Relaxed surfaces of NiTe2 (P-3m1)

Miller indices refer to the conventional cell with roughly a = 3.8 Å, c = 5.3 Å. A slab's termination, or an adsorbate's site, needn't be the most stable one. Unless it was free, the lattice is the bulk crystal's, which may come from another functional.

A (0001) slab (3 Ni and 6 Te atoms), relaxed in r2SCAN+D4:
9
Lattice="3.8514 0 0 -1.9257 3.3354 0 0 0 27.4694" pbc="T T F"
Te 1.926 1.112 7.15
Ni 0 0 8.469
Te 0 2.224 9.756
Te 1.926 1.112 12.426
Ni 0 0 13.735
Te 0 2.224 15.044
Te 1.926 1.112 17.713
Ni 0 0 19.001
Te 0 2.224 20.32
